Relaxed point defects in Hf7Ni8Sb4Sn4 (I-4m2)

Each is one defect in a periodic cell, named by the atoms that it adds and removes. Nearby atoms may have rearranged, and its site needn't be the most stable one. Unless it was free, the lattice is the bulk crystal's, which may come from another functional.

Sb in place of one Sn atom (Hf56Ni64Sb33Sn31, charge +1), relaxed in r2SCAN+rVV10:
184
Lattice="-17.0268 0 0 0 -17.0268 0 -8.5134 -8.5134 12.0705" pbc="T T T"
Hf -12.778 -17.025 0.019
Hf -4.246 -17.025 0.019
Sb -14.979 -14.973 -0.001
Sb -10.565 -14.979 0.001
Sb -6.463 -14.981 0.002
Hf -12.765 -12.765 0
Hf -4.26 -12.765 0.001
Sb -14.977 -10.559 0.001
Sb -10.563 -10.561 0.003
Sb -6.466 -10.56 0.003
Sb -2.051 -10.56 0.001
Hf -12.767 -8.511 0.014
Hf -4.257 -8.512 0.014
Sb -14.977 -6.468 0.001
Sb -10.563 -6.464 0.003
Sb -6.466 -6.466 0.004
Sb -2.052 -6.466 0
Hf -12.765 -4.258 0
Hf -4.26 -4.258 0
Sb -14.979 -2.053 -0.001
Sb -10.566 -2.046 0
Sb -6.463 -2.044 0.001
Ni -10.722 -17.026 1.544
Ni -6.302 -17.026 1.546
Ni -14.889 -12.766 1.47
Ni -10.648 -12.769 1.468
Ni -6.38 -12.769 1.469
Ni -2.14 -12.767 1.469
Ni -14.821 -8.513 1.544
Ni -10.713 -8.513 1.542
Ni -6.311 -8.513 1.544
Ni -2.203 -8.513 1.543
Ni -14.889 -4.257 1.47
Ni -10.649 -4.255 1.468
Ni -6.38 -4.255 1.468
Ni -2.139 -4.257 1.469
Ni -14.847 -17.026 1.559
Ni -2.177 -17.026 1.558
Sb -17.026 -17.026 2.94
Sn -8.513 -17.025 2.919
Sn -17.026 -8.512 2.921
Sn -8.513 -8.513 2.923
Hf -10.647 -19.148 3.018
Hf -6.38 -19.149 3.018
Sn -12.77 -17.028 3.027
Sn -4.255 -17.028 3.027
Hf -14.871 -14.881 3.017
Hf -10.646 -14.902 3.017
Hf -6.38 -14.9 3.018
Hf -2.156 -14.881 3.017
Sn -17.028 -12.768 3.014
Sn -8.514 -12.769 3.02
Hf -14.887 -10.63 3.021
Hf -10.646 -10.63 3.02
Hf -6.38 -10.631 3.02
Hf -2.139 -10.629 3.021
Sn -12.767 -8.515 3.021
Sn -4.258 -8.515 3.021
Hf -14.888 -6.393 3.02
Hf -10.647 -6.394 3.019
Hf -6.381 -6.393 3.019
Hf -2.139 -6.395 3.02
Sn -17.028 -4.26 3.014
Sn -8.514 -4.259 3.02
Hf -14.87 -2.144 3.016
Hf -2.156 -2.143 3.016
Sn -12.762 -12.762 3.115
Sn -4.266 -12.762 3.115
Sn -12.762 -4.266 3.115
Sn -4.265 -4.266 3.115
Ni -12.769 -19.086 4.495
Ni -4.259 -19.086 4.495
Ni -12.768 -14.969 4.494
Ni -4.258 -14.968 4.494
Ni -12.769 -10.568 4.499
Ni -4.258 -10.569 4.499
Ni -12.77 -6.46 4.498
Ni -4.258 -6.46 4.498
Ni -17.027 -19.125 4.552
Ni -8.513 -19.146 4.566
Ni -17.028 -14.927 4.553
Ni -8.513 -14.906 4.567
Ni -17.027 -10.638 4.567
Ni -8.513 -10.633 4.569
Ni -17.027 -6.387 4.568
Ni -8.514 -6.393 4.57
Hf -17.025 -21.274 6.042
Hf -8.512 -21.283 6.047
Sb -19.24 -19.233 6.037
Sb -14.815 -19.231 6.036
Sb -10.719 -19.236 6.036
Sb -6.309 -19.233 6.036
Hf -12.762 -17.027 6.026
Hf -8.512 -17.024 6.036
Hf -4.263 -17.026 6.026
Sb -19.24 -14.82 6.037
Sb -14.815 -14.821 6.036
Sb -10.719 -14.817 6.036
Sb -6.309 -14.819 6.035
Hf -17.026 -12.775 6.043
Hf -8.512 -12.767 6.047
Sb -19.234 -10.723 6.038
Sb -14.822 -10.721 6.037
Sb -10.721 -10.722 6.037
Sb -6.308 -10.72 6.036
Hf -17.026 -8.512 6.035
Hf -12.769 -8.513 6.024
Hf -8.513 -8.512 6.036
Hf -4.257 -8.514 6.025
Sb -19.234 -6.304 6.037
Sb -14.822 -6.305 6.036
Sb -10.721 -6.305 6.036
Sb -6.308 -6.306 6.036
Hf -17.026 -17.025 6.064
Ni -19.147 -17.025 7.506
Ni -14.908 -17.026 7.505
Ni -10.634 -17.025 7.503
Ni -6.393 -17.025 7.503
Ni -19.149 -8.512 7.504
Ni -14.906 -8.512 7.504
Ni -10.635 -8.512 7.503
Ni -6.393 -8.513 7.503
Ni -19.078 -21.28 7.576
Ni -14.973 -21.28 7.573
Ni -10.566 -21.282 7.578
Ni -6.458 -21.282 7.576
Ni -19.078 -12.773 7.576
Ni -14.973 -12.773 7.574
Ni -10.566 -12.77 7.578
Ni -6.458 -12.77 7.576
Hf -10.632 -23.405 9.049
Hf -6.394 -23.403 9.05
Sn -21.284 -21.282 8.957
Sn -12.769 -21.283 8.957
Sn -21.284 -12.769 8.957
Sn -12.769 -12.769 8.957
Hf -10.633 -10.646 9.049
Hf -6.393 -10.648 9.049
Hf -19.148 -23.404 9.055
Hf -14.905 -23.402 9.054
Sn -17.026 -21.285 9.055
Sn -8.513 -21.283 9.055
Hf -19.147 -19.16 9.059
Hf -14.906 -19.162 9.058
Hf -10.634 -19.159 9.054
Hf -6.393 -19.16 9.053
Sn -21.285 -17.027 9.055
Sn -12.77 -17.027 9.055
Sn -8.514 -17.028 9.148
Hf -19.147 -14.889 9.059
Hf -14.906 -14.889 9.059
Hf -10.633 -14.891 9.054
Hf -6.393 -14.89 9.054
Sn -17.026 -12.771 9.055
Sn -8.512 -12.773 9.056
Hf -19.149 -10.647 9.054
Hf -14.905 -10.648 9.054
Sn -21.285 -8.514 9.056
Sn -17.027 -8.514 9.148
Sn -12.77 -8.514 9.056
Sn -8.514 -8.514 9.148
Sn -17.027 -17.028 9.163
Ni -17.027 -23.341 10.532
Ni -8.514 -23.34 10.534
Ni -17.027 -19.23 10.533
Ni -8.514 -19.226 10.531
Ni -17.027 -14.825 10.534
Ni -8.514 -14.828 10.532
Ni -17.027 -10.714 10.531
Ni -8.514 -10.714 10.533
Ni -21.286 -23.405 10.606
Ni -12.767 -23.405 10.606
Ni -21.283 -19.162 10.604
Ni -12.771 -19.162 10.604
Ni -21.283 -14.89 10.603
Ni -12.771 -14.89 10.603
Ni -21.287 -10.647 10.608
Ni -12.767 -10.646 10.607
Sb -10.564 -23.484 12.069
Hf -17.026 -21.284 12.06
Hf -8.513 -21.277 12.056
Hf -17.027 -12.769 12.059
Hf -8.513 -12.776 12.055
Sb -10.563 -10.568 12.069

Sn in place of one Sb atom (Hf56Ni64Sb31Sn33, charge -1), relaxed in r2SCAN+rVV10:
184
Lattice="-17.0268 0 0 0 -17.0268 0 -8.5134 -8.5134 12.0705" pbc="T T T"
Hf -12.785 -17.005 0.013
Hf -4.253 -17.022 0.01
Sn -14.99 -14.991 0
Sb -6.464 -14.979 0
Hf -12.788 -12.788 0
Hf -4.251 -12.773 0
Sb -14.977 -10.561 0.006
Sb -10.574 -10.573 0
Sb -6.464 -10.564 0.001
Sb -2.043 -10.572 0
Hf -12.772 -8.515 0.011
Hf -4.253 -8.515 0.011
Sb -14.977 -6.466 0.001
Sb -10.566 -6.464 0
Sb -6.464 -6.466 0.001
Sb -2.049 -6.465 0
Hf -12.773 -4.251 0
Hf -4.255 -4.255 0
Sb -14.979 -2.043 0.005
Sb -10.573 -2.042 -0.001
Sb -6.464 -2.047 0
Sb -2.05 -2.049 -0.001
Ni -10.713 -17.023 1.541
Ni -6.308 -17.027 1.542
Ni -2.204 -17.028 1.541
Ni -10.65 -12.773 1.468
Ni -6.378 -12.77 1.467
Ni -2.135 -12.774 1.468
Ni -14.891 -12.745 1.483
Ni -14.823 -8.509 1.544
Ni -10.715 -8.515 1.539
Ni -6.308 -8.514 1.544
Ni -2.201 -8.516 1.54
Ni -14.891 -4.26 1.468
Ni -10.65 -4.255 1.466
Ni -6.379 -4.256 1.467
Ni -2.136 -4.256 1.466
Ni -14.819 -17.05 1.56
Sn -17.021 -17.028 2.917
Sn -8.513 -17.025 2.921
Sn -17.027 -8.512 2.921
Sn -8.513 -8.514 2.923
Hf -14.889 -19.157 3.024
Hf -10.65 -19.143 3.018
Hf -6.377 -19.146 3.02
Hf -2.133 -19.145 3.019
Sn -12.77 -17.034 3.021
Sn -4.255 -17.029 3.019
Hf -14.887 -14.902 2.989
Hf -10.654 -14.904 3.013
Hf -6.378 -14.904 3.017
Hf -2.13 -14.906 3.013
Sn -17.022 -12.768 3.016
Sn -8.515 -12.772 3.018
Hf -14.89 -10.628 3.024
Hf -10.652 -10.638 3.018
Hf -6.377 -10.636 3.02
Hf -2.134 -10.638 3.018
Sn -12.768 -8.514 3.02
Sn -4.254 -8.516 3.022
Hf -14.891 -6.39 3.019
Hf -10.648 -6.392 3.017
Hf -6.378 -6.39 3.022
Hf -2.136 -6.392 3.018
Sn -17.029 -4.26 3.019
Sn -8.516 -4.257 3.02
Sn -12.773 -12.768 3.113
Sn -4.256 -12.773 3.112
Sn -12.767 -4.26 3.112
Sn -4.257 -4.258 3.113
Ni -12.768 -19.09 4.501
Ni -4.257 -19.084 4.496
Ni -12.767 -14.972 4.493
Ni -4.256 -14.973 4.494
Ni -12.768 -10.567 4.5
Ni -4.257 -10.572 4.497
Ni -12.77 -6.458 4.495
Ni -4.259 -6.459 4.498
Ni -17.028 -19.15 4.57
Ni -8.511 -19.146 4.567
Ni -17.029 -14.906 4.565
Ni -8.513 -14.906 4.568
Ni -17.028 -10.631 4.57
Ni -8.513 -10.635 4.568
Ni -17.027 -6.393 4.568
Ni -8.513 -6.393 4.57
Hf -17.024 -21.283 6.047
Sb -19.234 -19.236 6.037
Sb -14.82 -19.234 6.038
Sb -10.718 -19.234 6.036
Sb -6.306 -19.234 6.037
Hf -17.026 -17.025 6.03
Hf -12.768 -17.027 6.019
Hf -8.512 -17.025 6.035
Hf -4.256 -17.028 6.022
Sb -19.235 -14.819 6.034
Sb -14.82 -14.821 6.023
Sb -10.721 -14.817 6.034
Sb -6.306 -14.819 6.035
Hf -17.026 -12.769 6.043
Hf -8.513 -12.769 6.047
Sb -19.234 -10.722 6.037
Sb -14.82 -10.722 6.037
Sb -10.721 -10.722 6.036
Sb -6.308 -10.722 6.037
Hf -17.025 -8.512 6.036
Hf -12.77 -8.513 6.023
Hf -8.512 -8.512 6.041
Hf -4.257 -8.515 6.027
Sb -19.235 -6.305 6.035
Sb -14.82 -6.306 6.035
Sb -10.721 -6.304 6.033
Sb -6.308 -6.307 6.048
Hf -8.511 -21.281 6.051
Ni -19.149 -17.025 7.502
Ni -14.906 -17.025 7.501
Ni -10.633 -17.024 7.502
Ni -6.392 -17.026 7.502
Ni -19.145 -8.514 7.5
Ni -14.906 -8.514 7.502
Ni -10.638 -8.514 7.499
Ni -6.393 -8.515 7.506
Ni -19.076 -21.282 7.575
Ni -14.971 -21.283 7.576
Ni -10.571 -21.282 7.574
Ni -6.457 -21.28 7.579
Ni -19.08 -12.77 7.577
Ni -14.972 -12.772 7.574
Ni -10.565 -12.77 7.578
Ni -6.459 -12.77 7.578
Hf -19.139 -23.404 9.049
Hf -10.642 -23.405 9.047
Sn -21.279 -21.286 8.958
Sn -12.77 -21.281 8.957
Hf -14.906 -14.891 9.05
Sn -21.284 -12.769 8.957
Sn -12.769 -12.769 8.956
Hf -23.419 -23.401 9.083
Hf -14.905 -23.404 9.052
Sn -17.025 -21.284 9.055
Sn -8.517 -21.287 9.055
Hf -19.152 -19.163 9.054
Hf -14.906 -19.161 9.054
Hf -10.63 -19.161 9.053
Hf -6.391 -19.167 9.057
Sn -21.285 -17.029 9.054
Sn -17.028 -17.029 9.146
Sn -12.77 -17.029 9.052
Sn -8.512 -17.028 9.148
Hf -19.149 -14.891 9.052
Hf -10.631 -14.891 9.052
Hf -6.393 -14.891 9.054
Sn -17.027 -12.771 9.054
Sn -8.513 -12.772 9.056
Hf -19.152 -10.644 9.053
Hf -14.906 -10.649 9.052
Hf -10.632 -10.643 9.051
Hf -6.394 -10.643 9.057
Sn -21.281 -8.51 9.055
Sn -17.025 -8.517 9.148
Sn -12.772 -8.516 9.053
Sn -8.516 -8.51 9.153
Ni -17.021 -23.341 10.529
Ni -8.537 -23.339 10.513
Ni -17.029 -19.229 10.532
Ni -8.51 -19.227 10.529
Ni -17.027 -14.826 10.53
Ni -8.513 -14.827 10.531
Ni -17.029 -10.715 10.531
Ni -8.515 -10.718 10.53
Ni -21.258 -23.404 10.586
Ni -12.774 -23.404 10.6
Ni -21.287 -19.163 10.602
Ni -12.769 -19.163 10.604
Ni -21.284 -14.89 10.601
Ni -12.769 -14.891 10.602
Ni -21.287 -10.649 10.601
Ni -12.77 -10.649 10.603
Sb -19.076 -23.49 12.065
Sb -10.559 -23.493 12.065
Hf -25.518 -21.301 12.055
Hf -17.03 -21.288 12.058
Hf -17.029 -12.768 12.058
Hf -8.509 -12.768 12.058

Ni in place of one Sn atom (Hf56Ni65Sb32Sn31, charge -4), relaxed in r2SCAN+rVV10:
184
Lattice="-17.0268 0 0 0 -17.0268 0 -8.5134 -8.5134 12.0705" pbc="T T T"
Hf -12.787 -17.022 0.02
Hf -4.251 -17.022 0.021
Sb -14.969 -14.966 0.002
Sb -10.565 -14.982 0.005
Sb -6.472 -14.982 0.005
Sb -2.07 -14.965 0.002
Sb -14.97 -10.579 0.005
Sb -10.565 -10.56 0.005
Sb -6.472 -10.56 0.005
Sb -2.069 -10.578 0.005
Hf -12.788 -8.517 0.02
Hf -4.251 -8.517 0.02
Sb -14.992 -6.476 0.005
Sb -2.047 -6.476 0.005
Hf -12.778 -4.257 0.001
Hf -4.26 -4.256 0
Sb -10.575 -2.052 -0.001
Sb -14.991 -2.04 0.004
Sb -2.048 -2.039 0.004
Hf -17.031 -12.772 0.219
Ni -14.824 -12.771 1.42
Ni -2.216 -12.771 1.42
Ni -14.854 -17.013 1.536
Ni -10.73 -17.027 1.549
Ni -6.309 -17.027 1.549
Ni -2.186 -17.011 1.537
Ni -10.637 -12.77 1.467
Ni -6.401 -12.77 1.47
Ni -14.855 -8.528 1.536
Ni -10.731 -8.515 1.549
Ni -6.309 -8.515 1.549
Ni -2.185 -8.528 1.537
Ni -14.898 -4.256 1.463
Ni -10.657 -4.257 1.469
Ni -6.383 -4.256 1.469
Ni -2.142 -4.256 1.46
Sn -17.034 -17.028 2.942
Sn -8.52 -17.021 2.93
Sn -17.034 -8.513 2.944
Sn -8.52 -8.519 2.929
Hf -14.899 -19.135 3.013
Hf -10.669 -19.133 3.021
Hf -6.368 -19.132 3.02
Hf -2.138 -19.135 3.013
Sn -12.831 -16.974 3.02
Sn -4.21 -16.973 3.02
Hf -10.666 -14.902 3.026
Hf -6.372 -14.903 3.028
Hf -18.994 -14.731 3.022
Hf -15.069 -14.734 3.019
Ni -17.031 -12.768 3.024
Sn -8.52 -12.771 3.024
Hf -18.996 -10.808 3.024
Hf -15.068 -10.805 3.02
Hf -10.666 -10.638 3.027
Hf -6.371 -10.636 3.028
Sn -12.833 -8.569 3.02
Sn -4.209 -8.57 3.02
Hf -14.901 -6.403 3.013
Hf -10.67 -6.407 3.02
Hf -6.368 -6.407 3.019
Hf -2.138 -6.403 3.013
Sn -17.034 -4.258 3.018
Sn -8.52 -4.258 3.02
Sn -12.776 -12.771 3.099
Sn -4.264 -12.771 3.102
Sn -12.782 -4.258 3.113
Sn -4.256 -4.258 3.111
Ni -12.778 -19.073 4.491
Ni -4.262 -19.073 4.49
Ni -12.789 -14.951 4.504
Ni -4.251 -14.95 4.507
Ni -12.791 -10.591 4.505
Ni -4.252 -10.59 4.507
Ni -12.777 -6.469 4.491
Ni -4.263 -6.468 4.491
Ni -17.032 -19.166 4.572
Ni -8.519 -19.147 4.571
Ni -17.034 -14.979 4.621
Ni -8.519 -14.906 4.58
Ni -17.034 -10.56 4.622
Ni -8.519 -10.635 4.579
Ni -17.032 -6.373 4.574
Ni -8.519 -6.394 4.572
Hf -17.035 -12.768 5.819
Sb -19.245 -19.236 6.035
Sb -14.822 -19.237 6.037
Sb -10.728 -19.229 6.043
Sb -6.312 -19.228 6.043
Hf -12.779 -17.015 6.022
Hf -8.519 -17.024 6.04
Hf -4.259 -17.015 6.021
Sb -19.229 -14.834 6.038
Sb -14.84 -14.834 6.037
Sb -10.737 -14.813 6.036
Sb -6.302 -14.812 6.037
Sb -19.23 -10.707 6.04
Sb -14.84 -10.706 6.038
Sb -10.738 -10.729 6.036
Sb -6.302 -10.729 6.038
Hf -12.78 -8.525 6.022
Hf -8.519 -8.515 6.04
Hf -4.259 -8.524 6.021
Sb -19.244 -6.304 6.036
Sb -14.822 -6.303 6.037
Sb -10.727 -6.312 6.042
Sb -6.313 -6.313 6.042
Hf -17.034 -21.281 6.051
Hf -8.52 -21.282 6.07
Hf -17.033 -17.049 6.054
Hf -8.519 -12.769 6.051
Hf -17.033 -8.487 6.055
Ni -19.161 -17.039 7.519
Ni -14.906 -17.041 7.518
Ni -10.635 -17.021 7.507
Ni -6.405 -17.022 7.506
Ni -19.161 -8.499 7.519
Ni -14.906 -8.498 7.519
Ni -10.636 -8.518 7.507
Ni -6.405 -8.518 7.506
Ni -19.09 -21.283 7.577
Ni -14.978 -21.283 7.578
Ni -10.568 -21.284 7.585
Ni -6.473 -21.284 7.585
Ni -19.099 -12.77 7.552
Ni -14.971 -12.77 7.55
Ni -10.573 -12.771 7.58
Ni -6.468 -12.77 7.582
Sn -21.288 -12.77 8.95
Sn -12.781 -12.77 8.948
Sn -21.292 -21.284 8.956
Sn -12.776 -21.283 8.957
Hf -19.153 -14.882 9.043
Hf -14.911 -14.883 9.043
Sn -17.034 -12.771 8.982
Hf -19.153 -10.657 9.043
Hf -14.912 -10.656 9.043
Hf -19.152 -23.403 9.055
Hf -14.912 -23.403 9.057
Hf -10.632 -23.403 9.068
Hf -6.405 -23.403 9.069
Sn -17.035 -21.284 9.056
Sn -8.521 -21.284 9.128
Hf -19.153 -19.162 9.054
Hf -14.911 -19.162 9.056
Hf -10.632 -19.162 9.069
Hf -6.405 -19.163 9.069
Sn -21.292 -17.027 9.056
Sn -12.776 -17.027 9.056
Hf -10.64 -14.891 9.055
Hf -6.398 -14.891 9.056
Sn -8.522 -12.772 9.055
Hf -10.64 -10.648 9.054
Hf -6.398 -10.649 9.056
Sn -21.293 -8.517 9.056
Sn -12.776 -8.516 9.056
Sn -17.033 -17.026 9.156
Sn -8.519 -17.031 9.164
Sn -17.033 -8.516 9.157
Sn -8.52 -8.512 9.162
Ni -17.033 -23.339 10.534
Ni -17.032 -19.228 10.534
Ni -17.033 -14.817 10.525
Ni -8.52 -14.823 10.53
Ni -17.033 -10.724 10.527
Ni -8.52 -10.719 10.53
Ni -21.275 -23.411 10.593
Ni -12.789 -23.411 10.593
Ni -8.519 -23.348 10.56
Ni -21.274 -19.157 10.593
Ni -12.79 -19.156 10.594
Ni -8.519 -19.221 10.561
Ni -21.294 -14.887 10.606
Ni -12.769 -14.886 10.604
Ni -21.295 -10.655 10.607
Ni -12.77 -10.655 10.606
Hf -17.032 -12.77 12.041
Hf -21.264 -21.282 12.057
Hf -17.031 -21.283 12.062
Hf -12.8 -21.282 12.058
Sb -19.088 -14.978 12.069
Sb -14.977 -14.979 12.067
Hf -8.517 -12.77 12.06
Sb -14.977 -10.564 12.068
